Relaxed surfaces of ScGe (Pnma)

Miller indices refer to the conventional cell with roughly a = 7.3 Å, b = 3.8 Å, c = 5.5 Å. A slab's termination, or an adsorbate's site, needn't be the most stable one. Unless it was free, the lattice is the bulk crystal's, which may come from another functional.

A (210) slab (16 Ge and 16 Sc atoms), relaxed in r2SCAN:
32
Lattice="5.4271 0 0 0 10.5958 0 0 0 23.7024" pbc="T T F"
Ge 4.693 4.979 7.347
Ge 3.448 10.277 7.347
Sc 3.414 2.416 7.72
Sc 4.726 7.714 7.72
Ge 0.731 3.073 8.052
Ge 1.983 8.371 8.052
Sc 0.634 0.252 8.216
Sc 2.079 5.55 8.216
Ge 4.65 2.231 10.141
Ge 3.49 7.529 10.141
Sc 4.723 5.006 10.19
Sc 3.418 10.304 10.19
Sc 2.052 2.948 10.792
Sc 0.662 8.246 10.792
Ge 0.849 0.415 10.946
Ge 1.865 5.713 10.946
Ge 3.562 4.844 12.757
Ge 4.578 10.142 12.757
Sc 4.765 2.312 12.91
Sc 3.376 7.61 12.91
Sc 2.009 0.254 13.512
Sc 0.705 5.552 13.512
Ge 1.937 3.029 13.562
Ge 0.777 8.327 13.562
Sc 3.348 5.007 15.486
Sc 4.793 10.305 15.486
Ge 3.444 2.187 15.65
Ge 4.696 7.484 15.65
Sc 0.701 2.844 15.982
Sc 2.013 8.142 15.982
Ge 1.979 0.281 16.355
Ge 0.734 5.579 16.355

A (001) slab (12 Ge and 12 Sc atoms), relaxed in r2SCAN:
24
Lattice="3.753 0 0 0 7.4788 0 0 0 29.8578" pbc="T T F"
Sc 2.815 5.236 7.599
Ge 0.938 7.107 7.646
Ge 0.938 3.377 8.612
Sc 2.815 1.258 8.735
Sc 0.938 6.12 10.206
Ge 2.815 4.045 10.275
Ge 2.815 0.345 11.413
Sc 0.938 2.394 11.531
Sc 2.815 5.08 12.865
Ge 0.938 7.151 13.042
Ge 0.938 3.412 14.11
Sc 2.815 1.355 14.267
Sc 0.938 6.123 15.591
Ge 2.815 4.067 15.748
Ge 2.815 0.327 16.816
Sc 0.938 2.399 16.993
Sc 2.815 5.085 18.327
Ge 0.938 7.134 18.445
Ge 0.938 3.434 19.583
Sc 2.815 1.359 19.652
Sc 0.938 6.221 21.123
Ge 2.815 4.102 21.246
Ge 2.815 0.372 22.211
Sc 0.938 2.243 22.259

A (110) slab (16 Ge and 16 Sc atoms), relaxed in r2SCAN:
32
Lattice="5.4271 0 0 0 8.3677 0 0 0 27.8524" pbc="T T F"
Sc 4.918 4.275 7.699
Ge 2.214 5.203 7.767
Ge 4.735 1.611 8.062
Sc 2.108 2.508 8.734
Sc 3.414 7.588 9.045
Ge 0.742 0.111 9.442
Ge 3.546 4.947 9.893
Sc 0.742 5.792 10.31
Sc 4.759 2.558 10.797
Ge 1.883 3.437 11.296
Ge 4.625 8.246 11.524
Sc 2.043 0.77 11.992
Sc 3.387 5.892 12.496
Ge 0.82 6.794 12.901
Ge 3.537 3.192 13.245
Sc 0.67 4.127 13.686
Sc 4.757 0.826 14.167
Ge 1.89 1.761 14.608
Ge 4.607 6.527 14.951
Sc 2.04 7.429 15.356
Sc 3.384 4.183 15.86
Ge 0.802 5.074 16.328
Ge 3.544 1.515 16.557
Sc 0.668 2.395 17.056
Sc 4.685 7.528 17.543
Ge 1.882 0.005 17.96
Ge 4.685 4.842 18.41
Sc 2.013 5.732 18.807
Sc 3.319 2.445 19.119
Ge 0.692 3.341 19.791
Ge 3.213 8.118 20.085
Sc 0.509 0.678 20.154

A (010) slab (12 Ge and 12 Sc atoms), relaxed in r2SCAN:
24
Lattice="5.4271 0 0 0 7.4788 0 0 0 24.2824" pbc="T T F"
Ge 0.511 3.458 7.269
Ge 2.202 7.197 7.269
Sc 3.254 2.392 7.506
Sc 4.887 6.132 7.506
Ge 3.532 0.324 9.289
Sc 0.708 1.371 9.257
Ge 4.608 4.063 9.289
Sc 2.006 5.111 9.257
Sc 3.373 2.385 11.209
Ge 0.833 3.41 11.203
Sc 4.767 6.124 11.209
Ge 1.881 7.149 11.203
Ge 3.546 0.329 13.079
Sc 0.66 1.354 13.074
Ge 4.594 4.069 13.079
Sc 2.054 5.094 13.074
Sc 3.421 2.368 15.026
Ge 0.819 3.416 14.994
Sc 4.719 6.108 15.026
Ge 1.895 7.155 14.994
Sc 0.54 1.347 16.776
Sc 2.173 5.086 16.776
Ge 3.225 0.282 17.013
Ge 4.916 4.021 17.013
